Relaxed crystal structures

NaZrSe2 (R-3m), relaxed in r2SCAN:
{"group": "R-3m", "cell": {"a": 3.829, "c": 21.326}, "sites": [["Na", "3a", 0, 0, 0], ["Zr", "3b", 0, 0, 0.5], ["Se", "6c", 0, 0, 0.2427]]}

Na3Zr4Se7 (R3), relaxed in r2SCAN:
{"group": "R3", "cell": {"a": 10.442, "c": 9.606}, "sites": [["Zr", "3a", 0, 0, 0], ["Zr", "9b", 0.4254, 0.1424, 0.0266], ["Na", "9b", 0.5618, 0.8506, 0.0174], ["Se", "3a", 0, 0, 0.5361], ["Se", "9b", 0.4253, 0.1395, 0.5136], ["Se", "9b", 0.5725, 0.8565, 0.5173]]}

NaZrSe2 (I41/amd), relaxed in r2SCAN:
{"group": "I4_1/amd", "origin": 1, "cell": {"a": 5.531, "c": 11.347}, "sites": [["Zr", "4a", 0, 0, 0], ["Na", "4b", 0, 0, 0.5], ["Se", "8e", 0, 0, 0.2435]]}

LiZrSe2 (I41/amd), relaxed in r2SCAN:
{"group": "I4_1/amd", "origin": 1, "cell": {"a": 5.392, "c": 10.968}, "sites": [["Zr", "4a", 0, 0, 0], ["Li", "4b", 0, 0, 0.5], ["Se", "8e", 0, 0, 0.253]]}

Zr2Se2S (Fddd), relaxed in r2SCAN:
{"group": "Fddd", "origin": 1, "cell": {"a": 10.324, "b": 7.659, "c": 22.5}, "sites": [["Zr", "16g", 0, 0, 0.0836], ["Zr", "16g", 0, 0, 0.2487], ["S", "16f", 0, 0.2373, 0], ["Se", "32h", 0.2652, -0.005, 0.085]]}

Na3Zr4Se7 (C2/m), relaxed in r2SCAN:
{"group": "C2/m", "cell": {"a": 13.759, "b": 3.845, "c": 11.669, "beta": 96.27}, "sites": [["Na", "2a", 0, 0, 0], ["Na", "4i", 0.5626, 0, 0.276], ["Zr", "4i", 0.1564, 0, 0.5678], ["Zr", "4i", 0.7182, 0, 0.8411], ["Se", "2d", 0, 0.5, 0.5], ["Se", "4i", 0.0842, 0, 0.7808], ["Se", "4i", 0.6548, 0, 0.0633], ["Se", "4i", 0.2081, 0, 0.3552]]}

Li3Zr3Se4S2 (Fddd), relaxed in r2SCAN:
{"group": "Fddd", "origin": 1, "cell": {"a": 7.5, "b": 22.564, "c": 10.802}, "sites": [["Zr", "8a", 0, 0, 0], ["Zr", "16f", 0, 0.3279, 0], ["Li", "8b", 0, 0, 0.5], ["Li", "16f", 0, 0.1707, 0], ["S", "16g", 0, 0, 0.2495], ["Se", "32h", -0.002, 0.3343, 0.2544]]}

Li2ScZr4Se8 (C2/m), relaxed in r2SCAN:
{"group": "C2/m", "cell": {"a": 13.393, "b": 7.606, "c": 7.695, "beta": 125.7}, "sites": [["Sc", "2a", 0, 0, 0], ["Li", "4e", 0.25, 0.25, 0], ["Zr", "2b", 0, 0.5, 0], ["Zr", "2d", 0, 0.5, 0.5], ["Zr", "4f", 0.25, 0.25, 0.5], ["Se", "4i", 0.2488, 0, 0.2409], ["Se", "4i", 0.2496, 0, 0.7508], ["Se", "8j", -0.0022, 0.2446, 0.2513]]}

NaLi2Zr3Se4S2 (Fddd), relaxed in r2SCAN:
{"group": "Fddd", "origin": 1, "cell": {"a": 7.56, "b": 22.738, "c": 10.921}, "sites": [["Zr", "8a", 0, 0, 0], ["Zr", "16f", 0, 0.3282, 0], ["Na", "8b", 0, 0, 0.5], ["Li", "16f", 0, 0.1723, 0], ["S", "16g", 0, 0, 0.2452], ["Se", "32h", 0.0062, 0.3371, 0.2519]]}

LiZrSe2 (I41/amd), relaxed in PBEsol:
{"group": "I4_1/amd", "origin": 1, "cell": {"a": 5.335, "c": 10.793}, "sites": [["Zr", "4a", 0, 0, 0], ["Li", "4b", 0, 0, 0.5], ["Se", "8e", 0, 0, 0.2549]]}

LiZrSe2 (P63/mmc), relaxed in r2SCAN:
{"group": "P6_3/mmc", "cell": {"a": 3.695, "c": 13.641}, "sites": [["Li", "2a", 0, 0, 0], ["Zr", "2b", 0, 0, 0.25], ["Se", "4f", "1/3", "2/3", 0.124]]}

LiZrSe2 (Fd-3m), relaxed in r2SCAN:
{"group": "Fd-3m", "origin": 2, "cell": {"a": 10.888}, "sites": [["Li", "16c", 0, 0, 0], ["Zr", "16d", 0.5, 0.5, 0.5], ["Se", "32e", 0.2489, 0.2489, 0.2489]]}
